Relaxed structures from a DFT study of the 180° domain wall on (10-10) in wurtzite Al0.833Zn0.083Hf0.083N

They can include metastable forms and reference structures, such as a clean host or a free molecule. Learned potentials proposed many of the starting structures, and made any amorphous part.

The alloy with the wall at one place (Al90Hf9N108Zn9), relaxed in r2SCAN+rVV10:
216
Lattice="10.0229 0 0 0 9.4813 0 0.0386 1.5778 24.6926" pbc="T T T"
N 7.621 8.448 0.829
N 2.699 2.286 0.946
Al 9.78 2.336 0.928
N 7.814 2.42 0.889
Al 4.681 5.44 0.945
Zn 9.846 8.556 0.932
Al 4.605 2.304 0.969
N 2.817 5.448 1.02
Al 9.732 5.463 0.986
N 2.715 8.596 0.965
Al 4.635 8.575 0.978
N 7.788 5.458 1.098
Al 2.125 0.704 1.826
N 5.202 0.722 1.832
Hf 7.257 0.662 1.768
N 5.276 3.848 1.844
N 0.282 3.886 1.829
Al 2.184 3.884 1.822
Al 7.155 3.901 1.843
N 0.214 0.806 1.884
N 0.317 6.922 1.926
Al 2.188 7.003 1.86
N 5.25 7.003 1.858
Al 7.142 7.005 1.898
N 2.741 0.625 3.59
N 2.768 3.929 3.593
Al 4.627 3.881 3.65
Al 9.745 3.899 3.642
N 7.812 3.977 3.608
N 7.848 0.553 3.724
Al 4.601 0.674 3.68
Al 9.779 0.684 3.688
N 2.764 7.021 3.702
Al 4.659 7.021 3.673
N 7.791 7.026 3.689
Al 9.707 7.015 3.673
N 5.311 8.595 4.441
Al 2.18 5.414 4.515
Al 2.166 8.618 4.526
Zn 2.153 2.285 4.581
N 5.223 2.291 4.564
Hf 7.299 2.294 4.624
N 10.026 2.305 4.598
N 0.265 5.442 4.603
N 5.291 5.434 4.566
Al 7.184 5.484 4.562
Al 7.157 8.524 4.627
N 0.254 8.586 4.586
N 2.823 5.313 6.312
N 2.664 8.718 6.331
Al 4.649 2.264 6.439
Al 9.749 2.302 6.447
Al 4.735 5.378 6.38
N 7.765 5.419 6.38
Al 9.676 5.408 6.387
Zn 4.72 8.642 6.38
N 7.772 8.579 6.445
Al 9.691 8.619 6.392
N 2.779 2.279 6.51
N 7.845 2.32 6.562
N 0.246 0.704 7.301
Al 2.163 0.741 7.32
Al 7.185 0.719 7.325
N 5.367 0.789 7.267
Al 2.197 3.821 7.319
N 5.293 3.847 7.322
N 0.285 3.884 7.332
N 0.219 7.004 7.314
Hf 2.294 7.019 7.291
Al 7.136 6.977 7.276
Al 7.18 3.883 7.362
N 5.231 6.897 7.388
N 2.591 0.677 9.149
Zn 4.631 0.741 9.111
N 7.87 0.836 9.09
Al 9.794 0.751 9.126
Al 4.685 3.837 9.14
N 2.776 3.884 9.131
N 7.817 3.872 9.123
Al 9.722 3.862 9.14
N 7.811 6.894 9.08
Al 9.721 6.969 9.142
Al 4.698 6.972 9.195
N 2.785 7.011 9.276
Al 2.193 2.287 10.05
Al 7.189 2.344 10.032
Al 7.17 5.357 10.005
Hf 7.265 8.633 10.018
N 0.272 2.315 10.061
N 5.334 2.376 10.101
N 0.294 5.43 10.053
Al 2.197 5.399 10.105
N 5.277 5.411 10.088
N 5.273 8.491 10.14
N 0.173 8.58 10.055
Al 2.151 8.623 10.097
Al 4.682 2.302 11.847
N 7.795 2.288 11.835
N 2.82 2.378 11.793
N 7.851 5.307 11.776
N 2.736 8.521 11.844
Al 9.716 2.284 11.874
N 2.74 5.422 11.911
Al 4.629 5.38 11.879
Al 9.779 5.385 11.867
Al 4.591 8.619 11.895
Al 9.804 8.633 11.923
N 7.855 8.69 11.982
N 0.272 3.842 12.799
Al 2.189 3.816 12.792
Al 7.196 3.8 12.761
N 5.311 3.866 12.788
Hf 7.213 6.938 12.78
N 0.225 6.998 12.79
Al 2.183 7.017 12.792
N 5.184 6.996 12.803
N 0.163 10.207 12.79
Zn 2.195 10.23 12.795
N 5.283 10.182 12.781
Al 7.188 10.289 12.788
N 2.823 3.753 14.537
Al 4.667 3.854 14.584
N 7.798 3.851 14.558
Al 9.723 3.861 14.637
Al 4.596 6.994 14.645
N 2.747 7.126 14.574
Al 4.643 10.209 14.594
N 7.825 10.337 14.577
Al 9.763 10.256 14.593
N 7.882 6.861 14.67
Al 9.821 6.952 14.654
N 2.802 10.182 14.741
N 5.28 5.43 15.444
N 0.294 2.291 15.506
Al 2.23 2.29 15.496
N 5.265 2.283 15.476
Al 7.161 2.366 15.461
Al 7.226 5.333 15.547
N 0.147 5.41 15.543
Zn 2.247 5.395 15.495
N 0.141 8.619 15.526
Al 2.183 8.631 15.491
N 5.286 8.602 15.46
Hf 7.361 8.612 15.543
N 7.226 2.397 17.34
Al 5.323 5.413 17.346
Al 0.428 2.348 17.397
N 2.338 2.306 17.408
Al 5.286 2.328 17.375
Al 0.396 5.419 17.406
N 7.211 5.381 17.388
Al 0.421 8.587 17.438
N 2.325 8.625 17.391
Al 5.233 8.626 17.377
N 2.281 5.412 17.51
N 7.17 8.61 17.524
N 4.701 7.02 18.143
N 9.741 3.856 18.177
Al 2.875 3.873 18.328
N 4.781 3.872 18.3
Al 7.893 3.922 18.277
Zn 7.972 6.924 18.346
Al 2.785 7.001 18.262
N 9.958 7.03 18.305
Al 2.857 10.216 18.29
N 4.796 10.208 18.313
N 9.913 10.203 18.294
Hf 7.872 10.272 18.36
N 2.417 3.835 20.13
Al 5.365 3.818 20.127
N 7.287 3.844 20.099
Zn 0.393 3.86 20.106
Al 0.416 7.018 20.13
N 2.384 7.035 20.148
Hf 5.29 7.025 20.125
N 2.317 10.209 20.114
Al 0.426 10.214 20.173
Al 5.321 10.242 20.185
N 7.303 7.032 20.288
N 7.225 10.218 20.27
Al 2.824 5.386 21.05
Al 7.95 5.394 20.999
Al 7.95 8.631 21.041
N 9.839 8.611 20.992
N 9.755 2.201 21.07
Al 2.885 2.303 21.052
N 4.802 2.293 21.082
Al 7.897 2.329 21.103
N 4.76 5.34 21.109
N 9.799 5.546 21.074
Al 2.818 8.648 21.063
N 4.731 8.714 21.116
Al 0.398 2.276 22.831
N 7.279 5.268 22.764
Al 0.388 5.444 22.841
N 2.259 5.357 22.818
Al 0.379 8.624 22.848
N 2.249 8.7 22.818
N 7.273 8.765 22.767
N 2.292 2.28 22.86
Al 5.375 2.285 22.912
N 7.278 2.301 22.909
Al 5.373 5.359 22.9
Al 5.369 8.687 22.912
N 9.815 10.195 23.635
Al 7.959 3.836 23.7
Al 2.838 3.854 23.736
N 9.852 3.857 23.723
Al 7.959 10.218 23.692
N 4.776 3.844 23.783
Zn 2.696 7.029 23.756
N 5.261 7.02 23.806
Hf 7.64 7.026 23.759
N 9.798 7.035 23.756
Al 2.833 10.193 23.756
N 4.771 10.206 23.782
